Relaxed structures from a DFT study of CHCHCHCHCH adsorbed on Si-terminated NiSi2(111)

They can include metastable forms and reference structures, such as a clean host or a free molecule. Learned potentials proposed many of the starting structures, and made any amorphous part.

A slab (C5H5Ni36Si72), relaxed in rev-vdW-DF2 with the first 54 atoms held:
118
Lattice="11.5344 0 0 -5.7672 9.9891 0 0 0 27.5" pbc="T T F"
Si 0 2.22 6
Si 3.845 2.22 6
Si 7.69 2.22 6
Si -1.922 5.55 6
Si 1.922 5.55 6
Si 5.767 5.55 6
Si -3.845 8.879 6
Si 0 8.879 6
Si 3.845 8.879 6
Ni 1.922 1.11 6.785
Ni 5.767 1.11 6.785
Ni 9.612 1.11 6.785
Ni 0 4.44 6.785
Ni 3.845 4.44 6.785
Ni 7.69 4.44 6.785
Ni -1.922 7.769 6.785
Ni 1.922 7.769 6.785
Ni 5.767 7.769 6.785
Si 0 0 7.57
Si 3.845 0 7.57
Si 7.69 0 7.57
Si -1.922 3.33 7.57
Si 1.922 3.33 7.57
Si 5.767 3.33 7.57
Si -3.845 6.659 7.57
Si 0 6.659 7.57
Si 3.845 6.659 7.57
Si 1.922 1.11 9.139
Si 5.767 1.11 9.139
Si 9.612 1.11 9.139
Si 0 4.44 9.139
Si 3.845 4.44 9.139
Si 7.69 4.44 9.139
Si -1.922 7.769 9.139
Si 1.922 7.769 9.139
Si 5.767 7.769 9.139
Ni 0 0 9.924
Ni 3.845 0 9.924
Ni 7.69 0 9.924
Ni -1.922 3.33 9.924
Ni 1.922 3.33 9.924
Ni 5.767 3.33 9.924
Ni -3.845 6.659 9.924
Ni 0 6.659 9.924
Ni 3.845 6.659 9.924
Si 0 2.22 10.709
Si 3.845 2.22 10.709
Si 7.69 2.22 10.709
Si -1.922 5.55 10.709
Si 1.922 5.55 10.709
Si 5.767 5.55 10.709
Si -3.845 8.879 10.709
Si 0 8.879 10.709
Si 3.845 8.879 10.709
Si -1.891 3.299 12.279
Si 1.958 3.315 12.281
Si 5.795 3.313 12.281
Si -3.818 6.632 12.28
Si 0.036 6.634 12.281
Si 3.876 6.644 12.281
Si -5.736 9.987 12.266
Si -1.891 9.982 12.274
Si 1.954 9.986 12.267
Ni -3.828 8.874 13.046
Ni 0.05 8.877 13.05
Ni 3.878 8.886 13.03
Ni 0.041 2.202 13.077
Ni 3.879 2.196 13.065
Ni 7.718 2.2 13.077
Ni -1.89 5.498 13.057
Ni 1.956 5.532 13.065
Ni 5.799 5.529 13.064
Si -1.888 7.75 13.673
Si 1.975 7.756 13.811
Si 5.784 7.755 13.809
Si 1.965 1.093 13.877
Si 5.798 1.095 13.879
Si 9.649 1.101 13.867
Si 0.05 4.416 13.872
Si 3.88 4.413 13.865
Si 7.712 4.414 13.872
Si -3.79 8.841 15.445
Si 0.054 8.842 15.448
Si 3.898 8.872 15.405
Si 0.076 2.183 15.468
Si 3.899 2.187 15.473
Si 7.721 2.181 15.468
Si -1.867 5.456 15.471
Si 1.986 5.518 15.476
Si 5.812 5.517 15.476
Ni -1.868 7.679 15.883
Ni 2.003 7.751 16.083
Ni 5.793 7.751 16.081
Ni 2.006 1.051 16.191
Ni 5.792 1.051 16.193
Ni 9.667 1.096 16.176
Ni 0.075 4.402 16.185
Ni 3.899 4.401 16.172
Ni 7.724 4.4 16.184
Si -1.869 3.317 16.921
Si 1.983 3.279 16.921
Si 5.81 3.28 16.919
Si -3.747 6.685 16.861
Si 0.009 6.686 16.864
Si 3.898 6.653 16.883
Si -1.87 9.775 16.946
Si -5.712 9.947 16.886
Si 1.975 9.947 16.887
C -3.784 7.272 18.64
C 0.033 7.278 18.642
C -1.878 9.071 18.776
H 0.834 6.831 19.246
H 6.951 6.82 19.243
C -3.1 8.278 19.225
C -0.652 8.285 19.225
H 3.886 0.01 19.375
H -3.411 8.545 20.244
H -0.337 8.558 20.241

A slab (C5H5Ni36Si72), relaxed in rev-vdW-DF2 with the first 54 atoms held:
118
Lattice="11.5344 0 0 -5.7672 9.9891 0 0 0 27.5" pbc="T T F"
Si 0 2.22 6
Si 3.845 2.22 6
Si 7.69 2.22 6
Si -1.922 5.55 6
Si 1.922 5.55 6
Si 5.767 5.55 6
Si -3.845 8.879 6
Si 0 8.879 6
Si 3.845 8.879 6
Ni 1.922 1.11 6.785
Ni 5.767 1.11 6.785
Ni 9.612 1.11 6.785
Ni 0 4.44 6.785
Ni 3.845 4.44 6.785
Ni 7.69 4.44 6.785
Ni -1.922 7.769 6.785
Ni 1.922 7.769 6.785
Ni 5.767 7.769 6.785
Si 0 0 7.57
Si 3.845 0 7.57
Si 7.69 0 7.57
Si -1.922 3.33 7.57
Si 1.922 3.33 7.57
Si 5.767 3.33 7.57
Si -3.845 6.659 7.57
Si 0 6.659 7.57
Si 3.845 6.659 7.57
Si 1.922 1.11 9.139
Si 5.767 1.11 9.139
Si 9.612 1.11 9.139
Si 0 4.44 9.139
Si 3.845 4.44 9.139
Si 7.69 4.44 9.139
Si -1.922 7.769 9.139
Si 1.922 7.769 9.139
Si 5.767 7.769 9.139
Ni 0 0 9.924
Ni 3.845 0 9.924
Ni 7.69 0 9.924
Ni -1.922 3.33 9.924
Ni 1.922 3.33 9.924
Ni 5.767 3.33 9.924
Ni -3.845 6.659 9.924
Ni 0 6.659 9.924
Ni 3.845 6.659 9.924
Si 0 2.22 10.709
Si 3.845 2.22 10.709
Si 7.69 2.22 10.709
Si -1.922 5.55 10.709
Si 1.922 5.55 10.709
Si 5.767 5.55 10.709
Si -3.845 8.879 10.709
Si 0 8.879 10.709
Si 3.845 8.879 10.709
Si -1.893 3.309 12.283
Si 1.95 3.309 12.281
Si 5.799 3.308 12.282
Si -3.809 6.643 12.27
Si 0.026 6.64 12.279
Si 3.886 6.648 12.281
Si -5.729 9.973 12.271
Si -1.911 9.96 12.276
Si 1.952 9.974 12.282
Ni 3.864 2.181 13.046
Ni 5.817 5.544 13.041
Ni 0.011 8.859 13.044
Ni 3.9 8.87 13.041
Ni 0.039 2.198 13.057
Ni 7.721 2.2 13.059
Ni -1.887 5.534 13.057
Ni 1.955 5.531 13.064
Ni -3.829 8.847 13.089
Si 5.796 1.087 13.85
Si 0.031 4.415 13.834
Si 3.897 4.413 13.767
Si 1.96 7.77 13.765
Si 1.95 1.081 13.873
Si 9.651 1.091 13.863
Si 7.728 4.423 13.86
Si -1.896 7.745 13.871
Si 5.787 7.739 13.916
Si 3.879 2.169 15.45
Si 7.735 2.182 15.447
Si 0.047 2.186 15.468
Si -1.875 5.513 15.466
Si 1.984 5.521 15.467
Si 5.837 5.521 15.453
Si -3.835 8.823 15.481
Si 0.027 8.84 15.451
Si 3.91 8.859 15.456
Ni 3.941 4.391 16.002
Ni 1.983 7.782 15.998
Ni 0.055 4.409 16.108
Ni 1.954 1.065 16.175
Ni 5.804 1.069 16.151
Ni 9.663 1.091 16.166
Ni 7.753 4.397 16.164
Ni -1.892 7.723 16.172
Ni 5.761 7.701 16.254
Si -1.846 3.315 16.908
Si 5.808 3.3 16.87
Si 2.013 3.354 16.915
Si -3.811 6.615 16.923
Si 0.119 6.632 16.914
Si 1.969 9.949 16.873
Si -5.736 9.95 16.925
Si -1.882 9.951 16.895
Si 3.723 6.527 17.009
C 2.458 3.62 18.714
C 0.571 6.905 18.71
C 3.072 6.158 18.856
H 2.392 2.713 19.33
C 2.956 4.717 19.323
C 1.77 6.789 19.32
H -0.246 7.311 19.323
H 3.873 6.618 19.466
H 3.267 4.594 20.37
H 1.821 7.129 20.364

A slab (C5H5Ni36Si72), relaxed in rev-vdW-DF2 with the first 54 atoms held:
118
Lattice="11.5344 0 0 -5.7672 9.9891 0 0 0 27.5" pbc="T T F"
Si 0 2.22 6
Si 3.845 2.22 6
Si 7.69 2.22 6
Si -1.922 5.55 6
Si 1.922 5.55 6
Si 5.767 5.55 6
Si -3.845 8.879 6
Si 0 8.879 6
Si 3.845 8.879 6
Ni 1.922 1.11 6.785
Ni 5.767 1.11 6.785
Ni 9.612 1.11 6.785
Ni 0 4.44 6.785
Ni 3.845 4.44 6.785
Ni 7.69 4.44 6.785
Ni -1.922 7.769 6.785
Ni 1.922 7.769 6.785
Ni 5.767 7.769 6.785
Si 0 0 7.57
Si 3.845 0 7.57
Si 7.69 0 7.57
Si -1.922 3.33 7.57
Si 1.922 3.33 7.57
Si 5.767 3.33 7.57
Si -3.845 6.659 7.57
Si 0 6.659 7.57
Si 3.845 6.659 7.57
Si 1.922 1.11 9.139
Si 5.767 1.11 9.139
Si 9.612 1.11 9.139
Si 0 4.44 9.139
Si 3.845 4.44 9.139
Si 7.69 4.44 9.139
Si -1.922 7.769 9.139
Si 1.922 7.769 9.139
Si 5.767 7.769 9.139
Ni 0 0 9.924
Ni 3.845 0 9.924
Ni 7.69 0 9.924
Ni -1.922 3.33 9.924
Ni 1.922 3.33 9.924
Ni 5.767 3.33 9.924
Ni -3.845 6.659 9.924
Ni 0 6.659 9.924
Ni 3.845 6.659 9.924
Si 0 2.22 10.709
Si 3.845 2.22 10.709
Si 7.69 2.22 10.709
Si -1.922 5.55 10.709
Si 1.922 5.55 10.709
Si 5.767 5.55 10.709
Si -3.845 8.879 10.709
Si 0 8.879 10.709
Si 3.845 8.879 10.709
Si 1.969 3.315 12.268
Si 5.805 3.324 12.291
Si 9.618 3.31 12.269
Si 3.888 6.641 12.285
Si 7.696 6.641 12.273
Si 0.029 6.661 12.278
Si -5.734 9.943 12.269
Si -1.883 9.975 12.276
Si 1.96 9.974 12.289
Ni 0.026 2.168 13.01
Ni 3.878 2.215 13.046
Ni -1.924 5.546 13.036
Ni 7.729 2.206 13.083
Ni 1.972 5.539 13.063
Ni 5.795 5.538 13.122
Ni -3.804 8.847 13.051
Ni 0.038 8.868 13.06
Ni 3.892 8.851 13.067
Si 0.021 4.412 13.616
Si 1.969 1.082 13.803
Si 5.796 1.099 13.859
Si 9.639 1.069 13.857
Si 3.878 4.412 13.912
Si 7.717 4.421 13.907
Si -1.876 7.755 13.861
Si 1.968 7.76 13.856
Si 5.811 7.763 13.925
Si 0.056 2.17 15.338
Si -1.905 5.558 15.438
Si -3.732 8.834 15.432
Si 3.907 2.204 15.451
Si 7.747 2.205 15.495
Si 1.983 5.524 15.477
Si 5.799 5.552 15.531
Si 0.071 8.871 15.461
Si 3.92 8.858 15.478
Ni 0.016 4.411 15.805
Ni 1.986 1.086 16.084
Ni 1.991 7.743 16.143
Ni 5.817 1.105 16.161
Ni 9.663 1.089 16.156
Ni 3.853 4.401 16.244
Ni 7.741 4.43 16.232
Ni -1.816 7.742 16.175
Ni 5.851 7.813 16.257
Si -1.764 3.333 16.869
Si 1.782 3.293 16.899
Si 5.805 3.308 16.936
Si 0.085 6.506 16.883
Si -3.753 6.67 16.949
Si 1.942 9.947 16.91
Si -1.883 9.973 16.907
Si 0.133 0.09 17.027
Si 3.896 6.654 16.963
C 10.609 1.185 18.091
C -0.745 2.675 18.421
C 0.688 3.324 18.548
C 0.285 5.915 18.663
H 9.941 0.68 18.801
C 0.562 4.693 19.18
H 1.246 2.681 19.258
H -1.276 2.895 19.363
H 0.193 6.726 19.4
H 0.677 4.66 20.273

A slab (C5H5Ni36Si72), relaxed in rev-vdW-DF2 with the first 54 atoms held:
118
Lattice="11.5344 0 0 -5.7672 9.9891 0 0 0 27.5" pbc="T T F"
Si 0 2.22 6
Si 3.845 2.22 6
Si 7.69 2.22 6
Si -1.922 5.55 6
Si 1.922 5.55 6
Si 5.767 5.55 6
Si -3.845 8.879 6
Si 0 8.879 6
Si 3.845 8.879 6
Ni 1.922 1.11 6.785
Ni 5.767 1.11 6.785
Ni 9.612 1.11 6.785
Ni 0 4.44 6.785
Ni 3.845 4.44 6.785
Ni 7.69 4.44 6.785
Ni -1.922 7.769 6.785
Ni 1.922 7.769 6.785
Ni 5.767 7.769 6.785
Si 0 0 7.57
Si 3.845 0 7.57
Si 7.69 0 7.57
Si -1.922 3.33 7.57
Si 1.922 3.33 7.57
Si 5.767 3.33 7.57
Si -3.845 6.659 7.57
Si 0 6.659 7.57
Si 3.845 6.659 7.57
Si 1.922 1.11 9.139
Si 5.767 1.11 9.139
Si 9.612 1.11 9.139
Si 0 4.44 9.139
Si 3.845 4.44 9.139
Si 7.69 4.44 9.139
Si -1.922 7.769 9.139
Si 1.922 7.769 9.139
Si 5.767 7.769 9.139
Ni 0 0 9.924
Ni 3.845 0 9.924
Ni 7.69 0 9.924
Ni -1.922 3.33 9.924
Ni 1.922 3.33 9.924
Ni 5.767 3.33 9.924
Ni -3.845 6.659 9.924
Ni 0 6.659 9.924
Ni 3.845 6.659 9.924
Si 0 2.22 10.709
Si 3.845 2.22 10.709
Si 7.69 2.22 10.709
Si -1.922 5.55 10.709
Si 1.922 5.55 10.709
Si 5.767 5.55 10.709
Si -3.845 8.879 10.709
Si 0 8.879 10.709
Si 3.845 8.879 10.709
Si -1.896 3.316 12.279
Si 1.948 3.314 12.273
Si 5.799 3.314 12.277
Si -3.807 6.638 12.277
Si 0.031 6.633 12.275
Si 3.893 6.639 12.273
Si -5.738 9.974 12.274
Si -1.892 9.968 12.271
Si 1.958 9.969 12.272
Ni 3.868 2.202 13.044
Ni 0.039 8.854 13.048
Ni 0.026 2.205 13.067
Ni 7.723 2.2 13.062
Ni -1.892 5.528 13.078
Ni 1.974 5.535 13.054
Ni 5.818 5.524 13.083
Ni -3.812 8.86 13.052
Ni 3.881 8.859 13.064
Si 1.945 1.086 13.844
Si 5.797 1.084 13.821
Si 0.047 4.425 13.836
Si -1.885 7.752 13.846
Si 9.647 1.091 13.853
Si 3.888 4.419 13.853
Si 7.74 4.412 13.909
Si 1.961 7.75 13.856
Si 5.807 7.747 13.857
Si 3.832 2.164 15.408
Si 7.721 2.176 15.433
Si 2.011 5.527 15.434
Si -3.798 8.847 15.427
Si 0.063 8.849 15.431
Si 3.894 8.857 15.447
Si 0.038 2.203 15.472
Si -1.86 5.508 15.485
Si 5.848 5.505 15.474
Ni 5.786 1.084 16.108
Ni 9.643 1.093 16.148
Ni 0.102 4.426 16.113
Ni -1.857 7.751 16.142
Ni 1.942 1.059 16.158
Ni 3.921 4.391 16.165
Ni 7.785 4.38 16.237
Ni 1.986 7.747 16.166
Ni 5.816 7.736 16.161
Si 5.758 3.25 16.917
Si 1.992 3.295 16.899
Si 0.065 6.625 16.879
Si 3.896 6.616 16.903
Si -3.769 6.683 16.903
Si -5.745 9.961 16.885
Si -1.874 9.971 16.871
Si 1.954 9.973 16.912
Si -1.826 3.304 16.997
C 7.084 3.618 18.131
H 7.661 2.703 18.346
C -1.455 3.351 18.819
H -0.449 2.943 19.001
C 7.177 4.588 19.185
H 6.338 5.276 19.343
C -2.038 3.951 19.906
C 8.252 4.657 20.034
H -1.431 3.956 20.82
H 8.175 5.33 20.892
